Relaxed surfaces of YPdAu (I4mm)

Miller indices refer to the conventional cell with roughly a = 3.6 Å, c = 8.8 Å. A slab's termination, or an adsorbate's site, needn't be the most stable one. Unless it was free, the lattice is the bulk crystal's, which may come from another functional.

A (110) slab with O added as an adsorbate (3 Au, 1 O, 3 Pd and 3 Y atoms), relaxed in RPBE with the first 6 atoms held:
10
Lattice="5.2635 0 0 -2.6311 4.5587 0 0 0 20.5641" pbc="T T F"
Y 5.249 0.008 6.428
Au 2.609 1.533 6.4
Pd 0.037 3.018 6.611
Pd 4.067 0.691 9.032
Y 1.348 2.261 9.032
Au -1.322 3.803 9.032
Pd 0.469 3.627 11.369
Au 2.843 1.896 11.469
Y 0.298 0.477 11.979
O -0.392 2.237 12.755

A (110) slab with O added as an adsorbate (3 Au, 1 O, 3 Pd and 3 Y atoms), relaxed in RPBE with the first 6 atoms held:
10
Lattice="5.2635 0 0 -2.6311 4.5587 0 0 0 20.5641" pbc="T T F"
Y 5.249 0.008 6.428
Au 2.609 1.533 6.4
Pd 0.037 3.018 6.611
Pd 4.067 0.691 9.032
Y 1.348 2.261 9.032
Au -1.322 3.803 9.032
Pd -0.144 2.738 11.379
Au 2.689 1.095 11.453
Y 2.627 4.292 11.881
O 0.778 1.385 12.804

A (110) slab (3 Au, 3 Pd and 3 Y atoms), relaxed in RPBE with the first 6 atoms held:
9
Lattice="5.2635 0 0 -2.6311 4.5587 0 0 0 20.5641" pbc="T T F"
Y 5.249 0.008 6.428
Au 2.609 1.533 6.4
Pd 0.037 3.018 6.611
Pd 4.067 0.691 9.032
Y 1.348 2.261 9.032
Au -1.322 3.803 9.032
Pd 0.024 3.025 11.448
Y 5.232 0.018 11.629
Au 2.591 1.543 11.687
